Relaxed structures from a DFT study of Nb on Ni's site at the antiphase boundary on (112) in NiAl (Pm-3m)

They can include metastable forms and reference structures, such as a clean host or a free molecule. Learned potentials proposed many of the starting structures, and made any amorphous part.

A guest at one site (Al84NbNi83), relaxed in r2SCAN:
168
Lattice="8.1003 0 0 0 9.9208 0 -2.0251 -2.4997 24.6949" pbc="T T T"
Al 2.026 0.826 0.501
Al 6.075 0.824 0.503
Ni 2.025 3.308 0.505
Ni 6.076 3.305 0.504
Al 2.027 5.787 0.501
Al 6.073 5.785 0.502
Ni 2.025 8.266 0.505
Ni 6.075 8.264 0.506
Ni 0 1.643 1.665
Ni 4.051 1.635 1.671
Al 0 4.122 1.666
Al 4.051 4.117 1.671
Ni 0 6.599 1.66
Ni 4.05 6.599 1.669
Al 0 9.081 1.663
Al 4.05 9.077 1.671
Ni 2.023 -0.024 2.832
Ni 6.078 -0.025 2.833
Al 2.027 2.457 2.829
Al 6.074 2.456 2.83
Ni 2.026 4.94 2.829
Ni 6.075 4.94 2.831
Al 2.026 7.417 2.833
Al 6.075 7.416 2.834
Al 0 0.796 3.993
Al 4.051 0.785 4.001
Ni 0 3.274 3.989
Ni 4.05 3.259 4.001
Al 4.05 5.748 4.003
Al 0 5.759 3.99
Ni 0 8.24 3.986
Ni 4.05 8.222 4.004
Ni 2.024 1.612 5.157
Ni 6.077 1.61 5.158
Al 2.028 4.097 5.152
Al 6.073 4.096 5.153
Ni 2.025 6.574 5.168
Ni 6.076 6.574 5.17
Al 2.024 9.053 5.16
Al 6.076 9.052 5.161
Ni 4.05 -0.065 6.333
Ni 0 -0.019 6.332
Al 0 2.438 6.319
Al 4.051 2.413 6.335
Ni 0 4.925 6.311
Ni 4.05 4.899 6.341
Al 0 7.403 6.316
Al 4.05 7.374 6.349
Al 2.029 0.76 7.488
Al 6.071 0.759 7.489
Ni 2.039 3.255 7.458
Ni 6.063 3.254 7.458
Al 2.033 5.732 7.503
Al 6.068 5.73 7.504
Ni 2.021 8.204 7.475
Ni 6.079 8.203 7.475
Al 0 4.087 8.598
Ni 0.001 6.586 8.647
Ni 4.05 1.543 8.699
Ni 0.001 1.599 8.67
Al 4.051 4.04 8.685
Ni 4.05 6.496 8.749
Al 0 9.028 8.655
Al 4.05 8.979 8.67
Ni 2.025 -0.08 9.783
Ni 6.074 -0.083 9.782
Al 2.087 2.415 9.766
Al 6.013 2.413 9.766
Ni 1.988 4.9 9.82
Ni 6.113 4.899 9.822
Al 2.03 7.432 9.816
Al 6.071 7.431 9.816
Al -0.002 0.647 10.949
Al 4.05 0.568 10.965
Al 4.05 5.545 10.991
Al 0.001 5.866 10.957
Ni 4.051 3.062 11.113
Ni 4.05 8.016 11.098
Ni 0.001 8.195 11.073
Nb -0.001 3.298 11.192
Ni 2.064 -0.652 12.304
Ni 6.036 -0.652 12.304
Ni 2.082 4.339 12.325
Ni 6.019 4.337 12.328
Al 2.08 1.802 12.408
Al 6.02 1.802 12.409
Al 2.074 6.813 12.424
Al 6.028 6.812 12.424
Al 0 0.012 13.534
Ni 0.001 7.488 13.539
Al 4.05 0.035 13.581
Ni -0.001 2.53 13.61
Ni 4.05 2.542 13.633
Al 0 5.012 13.56
Al 4.05 4.998 13.615
Ni 4.051 7.528 13.617
Ni 2.019 0.896 14.69
Ni 6.081 0.896 14.691
Al 2.019 3.398 14.71
Al 6.08 3.398 14.711
Ni 2.03 5.88 14.691
Ni 6.07 5.88 14.691
Al 2.016 8.359 14.705
Al 6.085 8.358 14.705
Ni 0 -0.758 15.876
Ni 4.05 -0.776 15.902
Al 0 1.707 15.9
Al 4.049 1.7 15.89
Ni 0 4.191 15.903
Ni 4.05 4.174 15.917
Al 0 6.677 15.863
Al 4.05 6.668 15.893
Al 2.023 0.051 17.044
Al 6.077 0.05 17.044
Ni 6.073 2.528 17.05
Al 2.02 5.015 17.041
Al 6.079 5.015 17.041
Ni 2.025 7.489 17.038
Ni 6.075 7.49 17.039
Ni 2.027 2.529 17.051
Al 0 -1.614 18.205
Al 4.049 -1.621 18.214
Ni 0 0.865 18.213
Ni 4.05 0.862 18.21
Al 0 3.347 18.218
Al 4.05 3.339 18.223
Ni 0 5.829 18.205
Ni 4.049 5.812 18.212
Ni 2.025 -0.797 19.376
Ni 6.075 -0.797 19.375
Al 2.024 1.683 19.379
Al 6.076 1.683 19.378
Ni 2.028 4.168 19.381
Ni 6.073 4.169 19.38
Al 2.025 6.644 19.373
Al 6.075 6.644 19.372
Al 0 0.021 20.541
Al 4.05 0.02 20.541
Ni 0 2.504 20.539
Ni 4.05 2.498 20.542
Al 0 4.983 20.539
Al 4.05 4.981 20.544
Ni 0 7.459 20.533
Ni 4.05 7.461 20.539
Al 2.024 -1.643 21.705
Al 6.076 -1.643 21.704
Ni 2.026 0.836 21.709
Ni 6.074 0.838 21.708
Al 2.024 3.317 21.707
Al 6.076 3.318 21.706
Ni 2.026 5.799 21.706
Ni 6.074 5.8 21.703
Ni 0 -0.826 22.867
Ni 4.05 -0.827 22.87
Al 0 1.654 22.869
Al 4.05 1.652 22.871
Ni -0.001 4.134 22.867
Ni 4.05 4.132 22.868
Al 0 6.615 22.868
Al 4.05 6.614 22.871
Al 2.024 -0.012 24.036
Al 6.077 -0.011 24.033
Ni 2.025 2.467 24.036
Ni 6.075 2.47 24.036
Al 2.025 4.949 24.034
Al 6.075 4.951 24.031
Ni 2.025 7.43 24.035
Ni 6.076 7.43 24.033

A guest at one site (Al84NbNi83), relaxed in r2SCAN:
168
Lattice="8.1003 0 0 0 9.9208 0 -2.0251 -2.4997 24.6949" pbc="T T T"
Al 2.025 0.826 0.501
Al 6.076 0.825 0.504
Ni 2.025 3.306 0.5
Ni 6.075 3.306 0.5
Al 2.026 5.788 0.497
Al 6.075 5.786 0.502
Ni 2.025 8.268 0.5
Ni 6.075 8.266 0.505
Ni 0.001 1.649 1.664
Ni 4.05 1.649 1.663
Al -0.001 4.127 1.666
Al 4.051 4.128 1.665
Ni 0.001 6.605 1.665
Ni 4.049 6.605 1.666
Al -0.001 9.087 1.665
Al 4.051 9.088 1.664
Ni 2.025 -0.013 2.828
Ni 6.075 -0.017 2.838
Al 2.025 2.467 2.83
Al 6.076 2.465 2.831
Ni 2.025 4.949 2.826
Ni 6.074 4.944 2.838
Al 2.025 7.426 2.827
Al 6.075 7.423 2.831
Al 0.001 0.809 3.993
Al 4.049 0.81 3.992
Ni 0.002 3.285 3.995
Ni 4.049 3.286 3.994
Al -0.001 5.766 3.998
Al 4.05 5.767 3.998
Ni 0.002 8.24 3.989
Ni 4.047 8.242 3.988
Ni 2.025 1.638 5.169
Ni 6.075 1.626 5.162
Al 2.025 4.119 5.152
Al 6.075 4.104 5.168
Ni 2.024 6.611 5.169
Ni 6.074 6.592 5.173
Al 2.024 9.077 5.15
Al 6.075 9.066 5.157
Ni -0.002 -0.028 6.31
Ni 4.051 -0.027 6.306
Al -0.004 2.45 6.339
Al 4.054 2.451 6.338
Ni 0.001 4.925 6.322
Ni 4.049 4.927 6.321
Al -0.002 7.403 6.33
Al 4.049 7.405 6.329
Al 2.026 0.826 7.47
Al 6.074 0.798 7.482
Ni 6.075 3.245 7.517
Ni 2.026 3.308 7.469
Al 6.075 5.739 7.486
Al 2.025 5.76 7.481
Ni 6.072 8.228 7.487
Ni 2.022 8.266 7.481
Al -0.029 9.01 8.645
Al 4.072 9.013 8.642
Ni -0.003 1.615 8.722
Ni 4.053 1.617 8.722
Al -0.006 4.079 8.677
Al 4.058 4.081 8.677
Ni -0.021 6.534 8.682
Ni 4.07 6.537 8.68
Ni 6.067 -0.089 9.707
Al 6.075 2.512 9.842
Al 2.031 2.635 9.825
Ni 2.026 4.976 9.796
Ni 6.075 4.95 9.783
Al 2.024 7.339 9.76
Al 6.075 7.43 9.826
Nb 2.021 0.007 10.056
Al -0.019 5.618 10.976
Al 4.07 5.627 10.975
Al -0.259 0.694 11.053
Al 4.299 0.707 11.057
Ni -0.013 3.132 11.111
Ni 4.073 3.15 11.116
Ni 0.023 8.108 11.087
Ni 4.027 8.115 11.084
Ni 6.073 -0.594 12.303
Ni 2.023 4.308 12.279
Ni 6.083 4.382 12.271
Al 2.024 1.79 12.361
Al 2.024 6.79 12.379
Al 6.078 6.833 12.405
Ni 2.028 -0.703 12.451
Al 6.076 1.943 12.493
Al 4.052 4.937 13.546
Al -0.003 -0.011 13.595
Al 4.054 -0.013 13.597
Ni 0.021 2.497 13.6
Ni 4.03 2.492 13.599
Al 0.001 4.942 13.552
Ni 0.011 7.464 13.574
Ni 4.04 7.459 13.569
Ni 2.025 0.882 14.692
Ni 6.076 0.88 14.7
Al 2.026 3.364 14.684
Al 6.076 3.384 14.719
Ni 2.027 5.832 14.651
Ni 6.075 5.844 14.66
Al 6.075 8.325 14.702
Al 2.026 8.304 14.752
Ni -0.005 -0.801 15.907
Ni 4.056 -0.801 15.909
Al 0.002 1.685 15.884
Al 4.049 1.685 15.884
Ni 0.003 4.163 15.882
Ni 4.049 4.162 15.879
Al 0.001 6.642 15.865
Al 4.051 6.642 15.865
Al 2.025 0.027 17.046
Al 6.076 0.027 17.044
Ni 2.026 2.504 17.035
Ni 6.075 2.5 17.048
Al 2.026 4.988 17.024
Al 6.075 4.991 17.027
Ni 2.026 7.457 17.05
Ni 6.075 7.462 17.04
Al 0.001 -1.64 18.215
Al 4.05 -1.64 18.216
Ni -0.002 0.844 18.209
Ni 4.052 0.845 18.21
Al 0.001 3.325 18.206
Al 4.05 3.326 18.206
Ni 0.001 5.801 18.193
Ni 4.05 5.801 18.194
Ni 2.025 -0.805 19.381
Ni 6.076 -0.808 19.379
Al 2.025 1.67 19.371
Al 6.076 1.67 19.374
Ni 2.025 4.149 19.369
Ni 6.075 4.156 19.37
Al 2.025 6.627 19.373
Al 6.075 6.629 19.369
Al 0 0.009 20.54
Al 4.05 0.009 20.541
Ni 0 2.491 20.533
Ni 4.05 2.49 20.534
Al 0.001 4.971 20.534
Al 4.049 4.971 20.534
Ni -0.001 7.448 20.539
Ni 4.051 7.448 20.541
Al 2.025 -1.651 21.703
Al 6.076 -1.651 21.703
Ni 2.025 0.83 21.703
Ni 6.075 0.831 21.703
Al 2.025 3.311 21.699
Al 6.075 3.311 21.7
Ni 2.026 5.791 21.702
Ni 6.075 5.79 21.701
Ni 0 -0.832 22.869
Ni 4.05 -0.833 22.868
Al 0 1.65 22.866
Al 4.05 1.649 22.866
Ni 0 4.128 22.863
Ni 4.05 4.129 22.863
Al 0 6.608 22.867
Al 4.05 6.608 22.869
Al 2.026 -0.011 24.031
Al 6.074 -0.012 24.031
Ni 2.025 2.467 24.028
Ni 6.075 2.468 24.031
Al 2.026 4.948 24.031
Al 6.075 4.948 24.03
Ni 2.025 7.43 24.032
Ni 6.076 7.429 24.031

A guest at one site (Al84NbNi83, net moment 1 μB), relaxed in r2SCAN:
168
Lattice="8.1003 0 0 0 9.9208 0 -2.0251 -2.4997 24.6949" pbc="T T T"
Al 2.025 0.834 0.496
Al 6.075 0.835 0.495
Ni 2.026 3.317 0.492
Ni 6.074 3.319 0.492
Al 2.026 5.796 0.497
Al 6.074 5.797 0.496
Ni 2.022 8.273 0.502
Ni 6.078 8.275 0.501
Ni 0.001 1.663 1.66
Ni 4.05 1.662 1.664
Al 0 4.148 1.652
Al 4.05 4.146 1.66
Ni 0 6.626 1.659
Ni 4.05 6.625 1.676
Al 0 9.102 1.665
Al 4.05 9.101 1.664
Ni 2.02 0.009 2.827
Ni 6.08 0.009 2.828
Al 2.026 2.494 2.819
Al 6.075 2.493 2.818
Ni 2.023 4.973 2.831
Ni 6.078 4.973 2.83
Al 2.022 7.45 2.835
Al 6.079 7.45 2.835
Al 0 0.841 3.994
Al 4.05 0.834 3.98
Ni 0 3.322 3.972
Ni 4.05 3.316 3.983
Al 0 5.809 3.993
Al 4.05 5.795 4.008
Ni 0 8.301 4.022
Ni 4.05 8.267 3.998
Ni 2.041 1.669 5.137
Ni 6.06 1.669 5.137
Al 2.032 4.156 5.163
Al 6.069 4.156 5.162
Ni 2.022 6.629 5.171
Ni 6.079 6.628 5.171
Al 2.022 9.103 5.159
Al 6.078 9.102 5.159
Ni 4.051 -0.003 6.287
Al 0 2.54 6.252
Al 4.05 2.505 6.335
Ni 0 5.014 6.315
Al 4.05 7.445 6.345
Ni 0 0.024 6.36
Ni 4.05 4.957 6.363
Al 0.001 7.46 6.356
Al 2.131 0.829 7.454
Al 5.971 0.83 7.454
Ni 2.032 3.341 7.513
Ni 6.069 3.341 7.512
Al 2.03 5.83 7.509
Al 6.07 5.83 7.509
Ni 2.037 8.287 7.499
Ni 6.064 8.286 7.499
Al 4.051 -0.81 8.691
Nb 0.001 1.661 8.747
Ni 4.049 1.716 8.749
Al 0.001 4.245 8.68
Al 4.05 4.184 8.7
Ni 4.05 6.657 8.732
Al 0 8.987 8.737
Ni 0 6.622 8.769
Ni 2.056 0.101 9.817
Ni 6.046 0.099 9.814
Ni 2.042 5.125 9.819
Ni 6.057 5.122 9.818
Al 2.117 2.699 9.931
Al 5.984 2.695 9.928
Al 2.039 7.574 9.862
Al 6.062 7.572 9.862
Al 4.052 0.718 11.012
Al -0.001 5.541 11.022
Al 4.05 5.68 11.011
Al 0 0.495 11.103
Ni 4.051 8.178 11.097
Ni 0 3.044 11.155
Ni 4.052 3.174 11.209
Ni 0 7.958 11.169
Ni 1.993 -0.681 12.289
Ni 6.108 -0.679 12.288
Ni 2.004 4.291 12.264
Ni 6.097 4.292 12.264
Al 1.999 1.79 12.417
Al 6.102 1.791 12.417
Al 1.996 6.752 12.396
Al 6.104 6.753 12.397
Al 4.05 -0.103 13.536
Al 4.05 4.853 13.529
Ni 4.049 7.366 13.536
Al 0 -0.073 13.619
Ni 0 2.435 13.625
Ni 4.05 2.399 13.588
Al 0 4.879 13.57
Ni 0 7.415 13.611
Ni 2.039 0.82 14.674
Ni 6.061 0.82 14.673
Al 2.029 3.314 14.69
Al 6.071 3.315 14.691
Ni 2.035 5.78 14.653
Ni 6.065 5.781 14.655
Al 2.035 8.269 14.69
Al 6.065 8.269 14.69
Al 4.049 6.588 15.847
Ni 0 -0.876 15.898
Ni 4.05 -0.852 15.873
Al 0 1.617 15.884
Al 4.05 1.626 15.871
Ni 0 4.094 15.886
Ni 4.05 4.104 15.873
Al 0 6.575 15.869
Al 2.026 -0.025 17.03
Al 6.073 -0.025 17.03
Ni 2.03 2.453 17.031
Ni 6.07 2.452 17.031
Al 2.027 4.938 17.02
Al 6.073 4.938 17.02
Ni 2.029 7.409 17.024
Ni 6.071 7.407 17.022
Al -0.001 -1.685 18.206
Al 4.05 -1.672 18.196
Ni -0.001 0.796 18.199
Ni 4.05 0.81 18.198
Al 0 3.278 18.203
Al 4.05 3.29 18.199
Ni -0.001 5.752 18.191
Ni 4.05 5.773 18.185
Ni 2.026 -0.839 19.372
Ni 6.074 -0.839 19.372
Al 2.024 1.638 19.363
Al 6.075 1.638 19.364
Ni 2.025 4.122 19.366
Ni 6.075 4.124 19.366
Al 2.025 6.598 19.361
Al 6.075 6.598 19.36
Al -0.001 -0.017 20.531
Al 4.05 -0.011 20.529
Ni -0.001 2.463 20.531
Ni 4.05 2.471 20.524
Al 0 4.945 20.529
Al 4.049 4.951 20.526
Ni 0 7.423 20.532
Ni 4.05 7.429 20.525
Al 2.025 -1.669 21.698
Al 6.075 -1.668 21.696
Ni 2.024 0.811 21.694
Ni 6.076 0.815 21.7
Al 2.025 3.294 21.693
Al 6.075 3.295 21.692
Ni 2.024 5.775 21.696
Ni 6.076 5.774 21.695
Ni -0.001 -0.842 22.86
Ni 4.051 -0.84 22.856
Al 0.002 1.639 22.86
Al 4.047 1.641 22.857
Ni 0 4.117 22.858
Ni 4.05 4.119 22.855
Al 0 6.599 22.864
Al 4.049 6.6 22.861
Al 2.026 -0.014 24.026
Al 6.075 -0.015 24.026
Ni 2.025 2.467 24.022
Ni 6.075 2.463 24.016
Al 2.025 4.947 24.03
Al 6.075 4.947 24.025
Ni 2.025 7.426 24.029
Ni 6.075 7.428 24.026

A guest at one site (Al84NbNi83), relaxed in r2SCAN:
168
Lattice="8.1003 0 0 0 9.9208 0 -2.0251 -2.4997 24.6949" pbc="T T T"
Al 2.024 0.733 0.505
Al 6.075 0.826 0.502
Nb 2.026 3.321 0.503
Ni 6.075 3.32 0.517
Al 6.076 5.811 0.517
Al 2.027 5.908 0.516
Ni 2.025 8.281 0.514
Ni 6.075 8.28 0.514
Ni -0.012 1.671 1.693
Ni 4.061 1.672 1.694
Ni -0.014 6.664 1.703
Ni 4.067 6.667 1.703
Al -0.006 9.117 1.689
Al 4.057 9.118 1.689
Al -0.085 4.195 1.751
Al 4.136 4.198 1.751
Ni 6.076 0.064 2.837
Ni 2.025 0.009 2.885
Al 6.076 2.511 2.88
Ni 2.026 4.996 2.881
Ni 6.076 5.019 2.898
Al 2.026 7.475 2.872
Al 6.076 7.491 2.87
Al 2.023 2.476 2.969
Al -0.007 0.857 4.047
Al 4.057 0.858 4.047
Ni -0.001 8.306 4.035
Ni 4.052 8.307 4.035
Ni -0.016 3.341 4.073
Ni 4.065 3.341 4.071
Al 0.001 5.833 4.054
Al 4.051 5.834 4.053
Ni 2.025 1.682 5.238
Ni 6.075 1.699 5.223
Al 2.025 4.171 5.222
Al 6.075 4.183 5.221
Ni 2.026 6.631 5.196
Ni 6.076 6.665 5.208
Al 2.025 9.125 5.212
Al 6.076 9.143 5.199
Ni 0.002 0.042 6.383
Ni 4.047 0.043 6.383
Al 0 2.513 6.399
Al 4.05 2.514 6.398
Ni 0.003 5.006 6.39
Ni 4.048 5.008 6.389
Al 0.002 7.479 6.38
Al 4.049 7.48 6.38
Al 6.075 0.871 7.547
Ni 2.025 3.349 7.538
Ni 6.075 3.36 7.527
Al 2.025 5.829 7.546
Al 6.075 5.838 7.542
Ni 2.025 8.307 7.533
Ni 6.076 8.317 7.52
Al 2.025 0.863 7.559
Al 0.001 -0.823 8.719
Al 4.049 -0.822 8.719
Al 0 4.137 8.722
Al 4.05 4.137 8.722
Ni 0.003 6.631 8.745
Ni 4.046 6.631 8.745
Ni 0 1.667 8.757
Ni 4.05 1.667 8.756
Ni 2.025 0.072 9.845
Ni 6.075 0.071 9.829
Ni 2.025 5.03 9.83
Ni 6.075 5.034 9.819
Al 6.075 7.544 9.849
Al 2.025 2.583 9.859
Al 6.074 2.585 9.854
Al 2.025 7.543 9.856
Al -0.005 0.678 11.003
Al 4.055 0.681 11.005
Al -0.003 5.641 10.997
Al 4.053 5.642 10.998
Ni 0 3.145 11.12
Ni 4.05 3.149 11.121
Ni -0.001 8.108 11.117
Ni 4.051 8.11 11.116
Ni 2.025 -0.667 12.276
Ni 6.075 -0.657 12.27
Ni 2.024 4.298 12.269
Ni 6.076 4.306 12.26
Al 2.023 1.802 12.384
Al 6.077 1.811 12.385
Al 2.025 6.764 12.385
Al 6.075 6.772 12.384
Al 0 -0.095 13.533
Al 4.05 -0.096 13.535
Al -0.001 4.867 13.526
Al 4.051 4.864 13.527
Ni 0.001 2.418 13.561
Ni 4.049 2.413 13.556
Ni 0 7.378 13.558
Ni 4.049 7.377 13.557
Ni 2.024 0.819 14.638
Ni 6.075 0.82 14.635
Ni 2.025 5.777 14.636
Ni 6.075 5.78 14.635
Al 2.027 3.31 14.661
Al 6.073 3.312 14.66
Al 2.025 8.27 14.667
Al 6.074 8.271 14.666
Al -0.001 1.615 15.838
Al 4.05 1.615 15.839
Ni 0 4.091 15.844
Al 0 6.576 15.837
Al 4.05 6.575 15.842
Ni 0 -0.866 15.855
Ni 4.05 -0.869 15.86
Ni 4.05 4.093 15.851
Al 2.026 -0.03 16.996
Al 6.074 -0.03 16.995
Ni 2.025 2.445 16.992
Ni 6.074 2.446 16.992
Al 2.025 4.93 16.997
Al 6.074 4.931 16.997
Ni 2.022 7.401 17.002
Ni 6.078 7.402 17.002
Al 0 -1.689 18.174
Al 4.05 -1.694 18.175
Ni 0 0.793 18.161
Ni 4.05 0.787 18.171
Al 0 3.278 18.161
Al 4.05 3.272 18.172
Ni 4.049 5.749 18.178
Ni 0 5.758 18.165
Ni 2.023 -0.856 19.334
Ni 6.078 -0.857 19.334
Al 2.026 1.627 19.324
Al 6.075 1.626 19.324
Ni 2.023 4.109 19.34
Ni 6.078 4.109 19.34
Al 2.023 6.581 19.341
Al 6.077 6.581 19.341
Al 0 -0.027 20.491
Al 4.051 -0.039 20.492
Ni 4.05 2.444 20.495
Ni 0 2.463 20.477
Al 0 4.94 20.502
Al 4.05 4.922 20.515
Ni 0 7.433 20.523
Ni 4.05 7.399 20.507
Ni 2.042 0.793 21.643
Ni 6.06 0.792 21.645
Al 2.025 -1.696 21.665
Al 6.075 -1.697 21.665
Al 2.033 3.281 21.67
Al 6.067 3.28 21.67
Ni 2.026 5.749 21.678
Ni 6.074 5.747 21.678
Al 0.002 1.664 22.737
Ni 0.001 -0.857 22.833
Ni 4.051 -0.886 22.814
Al 4.051 1.624 22.839
Ni 0 4.127 22.831
Al 0 6.582 22.846
Al 4.05 6.565 22.846
Ni 4.05 4.072 22.877
Al 2.117 -0.062 23.966
Al 5.985 -0.064 23.968
Ni 2.038 2.464 24.023
Ni 6.065 2.463 24.022
Al 2.032 4.94 24.027
Al 6.068 4.939 24.027
Ni 2.04 7.391 24.012
Ni 6.059 7.389 24.012

A guest at one site (Al84NbNi83), relaxed in r2SCAN:
168
Lattice="8.1003 0 0 0 9.9208 0 -2.0251 -2.4997 24.6949" pbc="T T T"
Al 2.018 0.85 0.519
Al 6.082 0.851 0.518
Ni 2.012 3.326 0.526
Ni 6.085 3.327 0.527
Ni 2.01 8.32 0.537
Ni 6.092 8.322 0.538
Al 1.938 5.85 0.58
Al 6.163 5.853 0.579
Ni 0 1.716 1.666
Ni 4.05 1.663 1.711
Al 0 4.165 1.709
Ni 4.051 6.647 1.711
Ni 0 6.672 1.728
Al 0.001 9.145 1.701
Al 4.051 9.128 1.703
Al 4.048 4.129 1.804
Ni 2.024 0.043 2.871
Ni 6.077 0.044 2.871
Al 2.018 2.509 2.876
Al 6.083 2.51 2.876
Ni 2.008 4.998 2.907
Ni 6.091 4.998 2.904
Al 2.026 7.485 2.882
Al 6.076 7.486 2.881
Al 0 0.869 4.034
Al 4.05 0.851 4.046
Ni 0 3.343 4.046
Ni 0 8.307 4.035
Ni 4.05 8.275 4.02
Ni 4.05 3.323 4.063
Al 0 5.83 4.056
Al 4.05 5.818 4.058
Ni 2.028 1.692 5.213
Ni 6.073 1.692 5.212
Al 2.025 4.169 5.218
Al 6.075 4.17 5.218
Ni 2.027 6.655 5.219
Ni 6.073 6.657 5.219
Al 2.028 9.135 5.201
Al 6.073 9.135 5.201
Ni 0.001 0.044 6.369
Ni 4.05 0.036 6.383
Al 0 2.514 6.384
Al 4.05 2.509 6.395
Ni 0 5.006 6.378
Ni 4.05 5 6.389
Al 0 7.48 6.382
Al 4.05 7.475 6.383
Al 2.024 0.866 7.542
Al 6.076 0.867 7.541
Ni 2.024 3.348 7.534
Ni 6.077 3.348 7.534
Al 2.024 5.827 7.544
Al 6.076 5.828 7.544
Ni 2.028 8.312 7.524
Ni 6.073 8.313 7.524
Al 0 -0.823 8.712
Al 4.05 -0.826 8.717
Ni -0.001 1.668 8.746
Al 0 4.137 8.716
Al 4.05 4.134 8.719
Ni 0 6.629 8.74
Ni 4.05 6.625 8.745
Ni 4.05 1.667 8.753
Ni 2.025 0.067 9.826
Ni 6.076 0.068 9.824
Ni 2.025 5.026 9.825
Ni 6.074 5.029 9.826
Al 2.024 7.538 9.848
Al 6.076 7.54 9.85
Al 2.023 2.578 9.853
Al 6.078 2.58 9.856
Al 0 0.679 10.997
Al 4.051 0.675 10.999
Al 0 5.641 10.992
Al 4.049 5.638 10.996
Ni 0.002 3.147 11.117
Ni 4.048 3.143 11.112
Ni 0.001 8.107 11.112
Ni 4.049 8.105 11.109
Ni 2.026 -0.663 12.268
Ni 6.074 -0.665 12.265
Ni 2.027 4.299 12.265
Ni 6.073 4.294 12.26
Al 2.026 1.804 12.381
Al 6.075 1.801 12.384
Al 2.025 6.767 12.378
Al 6.075 6.762 12.38
Al -0.001 -0.099 13.527
Al 4.051 -0.097 13.529
Al -0.002 4.861 13.521
Al 4.052 4.864 13.524
Ni 0.001 2.413 13.551
Ni 4.051 2.416 13.551
Ni -0.001 7.373 13.553
Ni 4.05 7.375 13.551
Ni 2.025 0.817 14.632
Ni 6.076 0.813 14.636
Ni 2.025 5.774 14.624
Ni 6.076 5.774 14.63
Al 2.025 3.308 14.658
Al 6.076 3.305 14.661
Al 2.025 8.267 14.66
Al 6.075 8.264 14.665
Al -0.001 1.613 15.833
Al 4.051 1.614 15.832
Ni -0.002 4.094 15.843
Ni 4.051 4.094 15.843
Al -0.001 6.574 15.836
Al 4.051 6.575 15.835
Ni 0.003 -0.871 15.853
Ni 4.048 -0.871 15.853
Al 2.025 -0.033 16.994
Al 6.076 -0.039 16.995
Ni 2.025 2.442 16.988
Ni 6.075 2.436 16.999
Al 2.025 4.933 16.982
Al 6.075 4.927 16.993
Ni 2.025 7.406 16.994
Ni 6.074 7.398 17.008
Al 0.002 -1.694 18.176
Al 4.047 -1.693 18.176
Ni 0.002 0.785 18.158
Ni 4.048 0.786 18.157
Al 0 3.271 18.159
Al 4.051 3.272 18.158
Ni 0.002 5.75 18.165
Ni 4.048 5.75 18.164
Ni 6.075 -0.866 19.342
Al 2.025 1.624 19.319
Al 6.076 1.612 19.321
Ni 2.025 4.119 19.313
Ni 6.075 4.099 19.331
Al 2.025 6.591 19.331
Al 6.075 6.573 19.343
Ni 2.025 -0.834 19.357
Al 0 -0.044 20.495
Al 4.05 -0.043 20.495
Ni -0.015 2.443 20.472
Ni 4.067 2.444 20.47
Al -0.007 4.931 20.501
Al 4.058 4.932 20.501
Ni -0.002 7.398 20.506
Ni 4.051 7.399 20.506
Ni 6.075 0.769 21.649
Al 2.027 3.313 21.573
Al 2.025 -1.686 21.674
Al 6.075 -1.703 21.676
Ni 2.025 0.795 21.666
Al 6.076 3.277 21.668
Ni 6.075 5.726 21.711
Ni 2.025 5.779 21.666
Ni -0.017 -0.881 22.839
Ni 4.065 -0.878 22.84
Al -0.087 1.589 22.798
Al 4.138 1.592 22.797
Ni -0.01 4.115 22.85
Ni 4.063 4.116 22.85
Al -0.007 6.591 22.858
Al 4.057 6.592 22.858
Al 2.023 -0.117 24.028
Al 6.075 -0.021 24.028
Nb 2.025 2.471 24.036
Ni 6.075 2.471 24.036
Al 6.076 4.963 24.043
Al 2.027 5.059 24.044
Ni 2.025 7.431 24.036
Ni 6.075 7.431 24.036
